Relaxed crystal structures

Ho2SbTe (P-6m2), relaxed in r2SCAN:
{"group": "P-6m2", "cell": {"a": 4.349, "c": 7.26}, "sites": [["Ho", "2g", 0, 0, 0.2426], ["Sb", "1c", "1/3", "2/3", 0], ["Te", "1f", "2/3", "1/3", 0.5]]}

HoPd2Sb (Fm-3m), relaxed in r2SCAN:
{"group": "Fm-3m", "cell": {"a": 6.747}, "sites": [["Ho", "4a", 0, 0, 0], ["Sb", "4b", 0.5, 0.5, 0.5], ["Pd", "8c", 0.25, 0.25, 0.25]]}

HoPdSb (F-43m), relaxed in r2SCAN:
{"group": "F-43m", "cell": {"a": 6.54}, "sites": [["Ho", "4a", 0, 0, 0], ["Sb", "4b", 0.5, 0.5, 0.5], ["Pd", "4c", 0.25, 0.25, 0.25]]}

HoAuSb (F-43m), relaxed in r2SCAN:
{"group": "F-43m", "cell": {"a": 6.737}, "sites": [["Ho", "4a", 0, 0, 0], ["Sb", "4b", 0.5, 0.5, 0.5], ["Au", "4c", 0.25, 0.25, 0.25]]}

Li2HoSb (Fm-3m), relaxed in r2SCAN:
{"group": "Fm-3m", "cell": {"a": 6.742}, "sites": [["Ho", "4a", 0, 0, 0], ["Sb", "4b", 0.5, 0.5, 0.5], ["Li", "8c", 0.25, 0.25, 0.25]]}

HoPtSb (F-43m), relaxed in r2SCAN:
{"group": "F-43m", "cell": {"a": 6.549}, "sites": [["Ho", "4a", 0, 0, 0], ["Sb", "4b", 0.5, 0.5, 0.5], ["Pt", "4c", 0.25, 0.25, 0.25]]}

HoPt4Sb (F-43m), relaxed in r2SCAN:
{"group": "F-43m", "cell": {"a": 7.6}, "sites": [["Ho", "4a", 0, 0, 0], ["Sb", "4c", 0.25, 0.25, 0.25], ["Pt", "16e", 0.6251, 0.6251, 0.6251]]}

Ho2Pd2SbTe (P-4m2), relaxed in r2SCAN:
{"group": "P-4m2", "cell": {"a": 4.647, "c": 6.545}, "sites": [["Ho", "1a", 0, 0, 0], ["Ho", "1c", 0.5, 0.5, 0.5], ["Sb", "1b", 0.5, 0.5, 0], ["Te", "1d", 0, 0, 0.5], ["Pd", "2g", 0, 0.5, 0.2408]]}

Ho2Pd3Sb2 (Pn-3m), relaxed in r2SCAN:
{"group": "Pn-3m", "origin": 2, "cell": {"a": 6.672}, "sites": [["Ho", "4b", 0, 0, 0], ["Sb", "4c", 0.5, 0.5, 0.5], ["Pd", "6d", 0.25, 0.75, 0.75]]}

Ho2Pd3Sb2 (P-4m2), relaxed in r2SCAN:
{"group": "P-4m2", "cell": {"a": 4.641, "c": 6.836}, "sites": [["Pd", "1a", 0, 0, 0], ["Pd", "1c", 0.5, 0.5, 0.5], ["Pd", "1b", 0.5, 0.5, 0], ["Ho", "2g", 0, 0.5, 0.2639], ["Sb", "2g", 0, 0.5, 0.7499]]}

Ho3Au4Sb4 (P-43m), relaxed in r2SCAN:
{"group": "P-43m", "cell": {"a": 6.568}, "sites": [["Ho", "3c", 0, 0.5, 0.5], ["Sb", "1b", 0.5, 0.5, 0.5], ["Sb", "3d", 0.5, 0, 0], ["Au", "4e", 0.2229, 0.2229, 0.2229]]}

Ho3Pd8Sb4 (Pm-3m), relaxed in r2SCAN:
{"group": "Pm-3m", "cell": {"a": 6.625}, "sites": [["Ho", "3c", 0, 0.5, 0.5], ["Sb", "1b", 0.5, 0.5, 0.5], ["Sb", "3d", 0.5, 0, 0], ["Pd", "8g", 0.2163, 0.2163, 0.2163]]}

Ho3Ag4Sb4 (P-43m), relaxed in r2SCAN:
{"group": "P-43m", "cell": {"a": 6.553}, "sites": [["Ho", "3c", 0, 0.5, 0.5], ["Sb", "1b", 0.5, 0.5, 0.5], ["Sb", "3d", 0.5, 0, 0], ["Ag", "4e", 0.199, 0.199, 0.199]]}

Ho3Au5Sb4 (P-43m), relaxed in r2SCAN:
{"group": "P-43m", "cell": {"a": 6.678}, "sites": [["Ho", "3c", 0, 0.5, 0.5], ["Sb", "1b", 0.5, 0.5, 0.5], ["Sb", "3d", 0.5, 0, 0], ["Au", "4e", 0.2454, 0.2454, 0.2454], ["Au", "1a", 0, 0, 0]]}

Ho3Pd8Te4 (Pm-3m), relaxed in r2SCAN:
{"group": "Pm-3m", "cell": {"a": 6.686}, "sites": [["Ho", "3c", 0, 0.5, 0.5], ["Te", "1b", 0.5, 0.5, 0.5], ["Te", "3d", 0.5, 0, 0], ["Pd", "8g", 0.2377, 0.2377, 0.2377]]}

Ho3Au4Sb4 (I-42m), relaxed in r2SCAN:
{"group": "I-42m", "cell": {"a": 6.592, "c": 13.163}, "sites": [["Ho", "2b", 0, 0, 0.5], ["Ho", "4d", 0, 0.5, 0.25], ["Sb", "4c", 0, 0.5, 0], ["Sb", "4e", 0, 0, 0.2472], ["Au", "8i", 0.2358, 0.2358, 0.1158]]}
